Relaxed structures: I-42d AgGaS2(110) on P42/mnm ZnF2(110)

2 cells of AgGaS2(110) on 4 of ZnF2(110), with [1-11] along [001]; the film is strained by +4.0% and −4.6% in the plane and +0.4% along its normal. The learned potential PET-MAD placed the film on the substrate, for up to three pairs of terminations. DFT then relaxed up to 6 Å on each side of the interface, with the rest of the substrate held and the rest of the film rigid, and the same atoms of each slab alone.

The interface (22 Ag, 96 F, 22 Ga, 44 S and 48 Zn atoms), relaxed in r2SCAN+rVV10:
232
Lattice="-6.264 0 0 -3.132 -13.2454 0 0 0 56" pbc="T T F"
F -6.263 -6.624 7.116
F -3.131 -6.624 7.116
F -6.263 -0.001 7.116
F -3.131 -0.001 7.116
Zn -7.828 -13.242 8.253
Zn -4.696 -13.242 8.253
F -7.826 -11.156 8.272
F -4.694 -11.156 8.272
F -7.828 -8.704 8.284
F -4.696 -8.704 8.284
Zn -7.828 -6.62 8.253
Zn -4.696 -6.62 8.253
F -4.694 -4.533 8.272
F -1.562 -4.533 8.272
F -4.696 -2.081 8.284
F -1.564 -2.081 8.284
Zn -6.26 -9.931 8.487
Zn -3.128 -9.931 8.487
Zn -6.26 -3.308 8.487
Zn -3.128 -3.308 8.487
F -6.264 -13.237 9.688
F -3.132 -13.237 9.688
F -6.264 -6.614 9.688
F -3.132 -6.614 9.688
F -6.263 -9.938 10.452
F -3.131 -9.938 10.452
F -6.263 -3.315 10.452
F -3.131 -3.315 10.452
F -7.828 -11.937 11.732
F -4.696 -11.937 11.732
F -7.828 -7.932 11.729
F -4.696 -7.932 11.729
Zn -6.263 -6.623 11.685
Zn -3.131 -6.623 11.685
F -4.696 -5.315 11.732
F -1.564 -5.315 11.732
F -4.696 -1.31 11.729
F -1.564 -1.31 11.729
Zn -6.263 0 11.685
Zn -3.131 0 11.685
Zn -7.829 -9.935 11.766
Zn -4.697 -9.935 11.766
Zn -4.697 -3.313 11.766
Zn -1.565 -3.313 11.766
F -6.264 -9.934 13.031
F -3.132 -9.934 13.031
F -6.264 -3.311 13.031
F -3.132 -3.311 13.031
F -6.264 -6.623 13.731
F -3.132 -6.623 13.731
F -3.132 0 13.731
F 0 0 13.731
F -7.83 -11.24 15.037
F -4.698 -11.24 15.037
Zn -6.264 -9.934 15.037
Zn -3.132 -9.934 15.037
F -7.83 -8.628 15.037
F -4.698 -8.628 15.037
Zn -4.698 -6.623 15.037
Zn -1.566 -6.623 15.037
F -4.698 -4.617 15.037
F -1.566 -4.617 15.037
Zn -6.264 -3.311 15.037
Zn -3.132 -3.311 15.037
F -4.698 -2.005 15.037
F -1.566 -2.005 15.037
Zn -4.698 0 15.037
Zn -1.566 0 15.037
F -6.264 -6.623 16.343
F -3.132 -6.623 16.343
F -3.132 0 16.343
F 0 0 16.343
F -6.264 -9.934 17.042
F -3.132 -9.934 17.042
F -6.264 -3.311 17.042
F -3.132 -3.311 17.042
F -7.83 -11.94 18.348
F -4.698 -11.94 18.348
Zn -7.83 -9.934 18.348
Zn -4.698 -9.934 18.348
F -7.83 -7.929 18.348
F -4.698 -7.929 18.348
Zn -6.264 -6.623 18.348
Zn -3.132 -6.623 18.348
F -4.698 -5.317 18.348
F -1.566 -5.317 18.348
Zn -4.698 -3.311 18.348
Zn -1.566 -3.311 18.348
F -4.698 -1.306 18.348
F -1.566 -1.306 18.348
Zn -3.132 0 18.348
Zn 0 0 18.348
F -6.264 -9.934 19.654
F -3.132 -9.934 19.654
F -6.264 -3.311 19.654
F -3.132 -3.311 19.654
F -6.264 -6.623 20.354
F -3.132 -6.623 20.354
F -3.132 0 20.354
F 0 0 20.354
Zn -3.141 -9.931 21.635
F -4.717 -8.641 21.597
Zn -4.726 -6.633 21.634
Zn -3.131 -3.294 21.625
F -4.728 -1.994 21.63
F -1.524 -2.015 21.645
Zn -1.534 -0.006 21.648
Zn -7.849 -13.241 21.69
F -4.716 -11.251 21.665
F -7.815 -11.242 21.706
Zn -6.257 -9.934 21.682
F -7.818 -8.643 21.659
Zn -7.811 -6.631 21.684
F -4.707 -4.608 21.69
F -1.55 -4.615 21.691
Zn -6.255 -3.319 21.677
F -3.172 -6.651 22.885
F -3.095 -0.079 22.902
F -6.241 -6.721 22.989
F -3.143 -13.238 23.066
F -3.212 -9.894 23.593
F -3.139 -3.155 23.581
F -6.204 -9.846 23.748
F -6.222 -3.231 23.761
F -1.541 -5.3 24.608
F -7.681 -11.935 24.765
Zn -3.151 -6.506 24.842
Zn -7.88 -9.915 24.875
F -7.988 -7.88 24.881
F -4.759 -5.345 24.904
Zn -1.57 -3.282 24.884
Zn -3.083 -0.045 24.864
Zn -4.637 -3.316 25.001
F -4.574 -1.298 25.019
F -4.816 -11.945 25.121
Zn -4.692 -9.878 25.062
F -4.669 -7.86 25.118
Zn -6.332 -6.632 25.09
F -1.522 -1.291 25.121
Zn -9.327 -13.111 25.154
F -3.036 -3.844 26.001
F -3.092 -10.234 26.079
F -6.575 -9.605 26.427
F -5.933 -3.022 26.587
S -6.995 -6.371 27.374
S -8.881 -13.035 27.459
S -4.41 -8.951 28.142
Ga -6.58 -8.451 28.053
S -3.123 -2.287 28.149
Ga -5.355 -1.894 28.072
Ag -2.527 -4.768 28.377
Ag -4.277 -11.401 28.478
Ag -7.726 -11.805 29.398
Ag -6.099 -5.241 29.523
S -7.675 -9.276 29.856
S -6.353 -2.691 29.927
Ga -3.516 -8.393 30.104
Ga -2.19 -1.776 30.114
S -3.736 -6.098 30.171
S -5.456 -12.728 30.253
S -4.548 -9.389 31.875
S -3.117 -2.784 31.926
Ga -4.441 -11.679 32.023
Ga -2.872 -5.058 32.022
S -8.54 -12.336 32.074
Ag -6.852 -8.23 32.132
S -6.966 -5.729 32.09
Ag -5.436 -1.581 32.088
S -5.42 -12.424 33.93
S -3.854 -5.801 33.93
Ag -3.703 -8.316 33.974
Ag -2.137 -1.693 33.974
Ga -7.569 -11.724 34.079
Ga -6.003 -5.101 34.079
S -7.676 -9.43 34.225
S -6.11 -2.808 34.225
S -8.457 -12.743 35.922
S -6.891 -6.12 35.922
Ga -6.787 -8.413 36.069
Ga -5.221 -1.79 36.069
Ag -4.483 -11.625 36.174
S -4.638 -9.112 36.218
Ag -2.917 -5.002 36.174
S -3.071 -2.49 36.218
Ag -7.618 -11.627 38.044
S -7.769 -9.112 38
Ag -6.052 -5.004 38.044
S -6.203 -2.49 38
Ga -3.654 -8.412 38.149
Ga -2.088 -1.79 38.149
S -5.327 -12.742 38.295
S -3.761 -6.119 38.295
S -4.542 -9.432 39.992
S -2.976 -2.809 39.992
Ga -4.438 -11.724 40.139
Ga -2.872 -5.102 40.139
Ag -6.833 -8.313 40.244
Ag -5.266 -1.691 40.244
S -8.553 -12.424 40.288
S -6.987 -5.801 40.288
S -5.42 -12.424 42.07
Ag -3.703 -8.316 42.114
S -3.854 -5.801 42.07
Ag -2.137 -1.693 42.114
Ga -7.569 -11.724 42.219
Ga -6.003 -5.101 42.219
S -7.676 -9.43 42.366
S -6.11 -2.808 42.366
S -8.455 -12.738 44.086
S -6.889 -6.115 44.086
Ga -6.785 -8.417 44.201
Ga -5.219 -1.794 44.201
Ag -4.473 -11.565 44.294
Ag -2.906 -4.942 44.294
S -4.622 -9.064 44.356
S -3.056 -2.441 44.356
S -7.792 -9.198 46.087
S -6.226 -2.575 46.087
Ga -3.629 -8.355 46.304
Ga -2.063 -1.733 46.304
S -5.391 -12.672 46.407
Ag -7.841 -11.79 46.427
S -3.825 -6.049 46.407
Ag -6.275 -5.167 46.427
Ga -4.026 -11.498 47.768
Ga -2.46 -4.875 47.768
Ag -6.659 -7.874 47.863
Ag -5.093 -1.251 47.863
S -4.512 -9.336 48.139
S -2.946 -2.713 48.139
S -8.589 -12.308 48.824
S -7.023 -5.685 48.824

The strained slab of I-42d AgGaS2(110) alone (22 Ag, 22 Ga and 44 S atoms), relaxed in r2SCAN+rVV10:
88
Lattice="-6.264 0 0 -3.132 -13.2454 0 0 0 34.56" pbc="T T F"
S -8.565 -12.699 6.59
S -6.996 -6.075 6.59
S -4.589 -8.941 7.203
S -3.024 -2.318 7.204
Ag -4.188 -11.398 7.59
Ga -6.565 -7.932 7.59
Ag -2.62 -4.774 7.589
Ga -5.001 -1.31 7.59
Ag -7.683 -11.751 8.735
Ag -6.121 -5.13 8.74
S -7.729 -9.159 9.064
S -6.164 -2.537 9.065
Ga -3.603 -8.393 9.176
Ga -2.038 -1.771 9.177
S -5.378 -12.729 9.385
S -3.811 -6.106 9.383
S -4.558 -9.389 11.007
S -2.993 -2.767 11.007
S -8.518 -12.316 11.25
Ga -4.428 -11.673 11.175
Ga -2.862 -5.05 11.175
Ag -6.843 -8.195 11.323
S -6.953 -5.694 11.251
Ag -5.279 -1.571 11.323
S -5.414 -12.394 13.088
Ag -3.697 -8.286 13.132
S -3.848 -5.772 13.088
Ag -2.131 -1.664 13.132
Ga -7.563 -11.694 13.236
Ga -5.997 -5.072 13.236
S -7.669 -9.401 13.383
S -6.103 -2.779 13.383
S -8.451 -12.714 15.079
S -6.885 -6.091 15.079
Ga -6.781 -8.384 15.226
Ga -5.215 -1.761 15.226
Ag -4.477 -11.596 15.332
Ag -2.911 -4.973 15.332
S -4.631 -9.083 15.376
S -3.065 -2.46 15.376
Ag -7.612 -11.598 17.202
S -7.763 -9.083 17.158
Ag -6.046 -4.975 17.202
S -6.197 -2.46 17.158
Ga -3.648 -8.383 17.307
Ga -2.082 -1.76 17.307
S -5.32 -12.713 17.453
S -3.754 -6.09 17.453
S -4.536 -9.402 19.149
S -2.97 -2.78 19.149
Ga -4.432 -11.695 19.297
Ga -2.866 -5.072 19.297
S -8.546 -12.394 19.446
Ag -6.826 -8.284 19.402
S -6.98 -5.772 19.446
Ag -5.26 -1.662 19.402
S -5.414 -12.394 21.228
S -3.848 -5.772 21.228
Ag -3.697 -8.286 21.272
Ag -2.131 -1.664 21.272
Ga -7.563 -11.694 21.377
Ga -5.997 -5.072 21.377
S -7.669 -9.401 21.523
S -6.103 -2.779 21.523
S -8.449 -12.709 23.243
S -6.883 -6.086 23.243
Ga -6.778 -8.388 23.359
Ga -5.212 -1.765 23.359
Ag -4.466 -11.535 23.452
S -4.616 -9.035 23.514
Ag -2.9 -4.913 23.452
S -3.05 -2.412 23.514
S -7.786 -9.169 25.245
S -6.22 -2.546 25.245
Ga -3.623 -8.326 25.462
Ga -2.057 -1.704 25.462
S -5.385 -12.642 25.564
Ag -7.834 -11.761 25.585
S -3.819 -6.02 25.564
Ag -6.268 -5.138 25.585
Ga -4.02 -11.468 26.926
Ga -2.454 -4.846 26.926
Ag -6.652 -7.845 27.021
Ag -5.086 -1.222 27.021
S -4.506 -9.307 27.297
S -2.94 -2.684 27.297
S -8.583 -12.279 27.981
S -7.017 -5.656 27.981
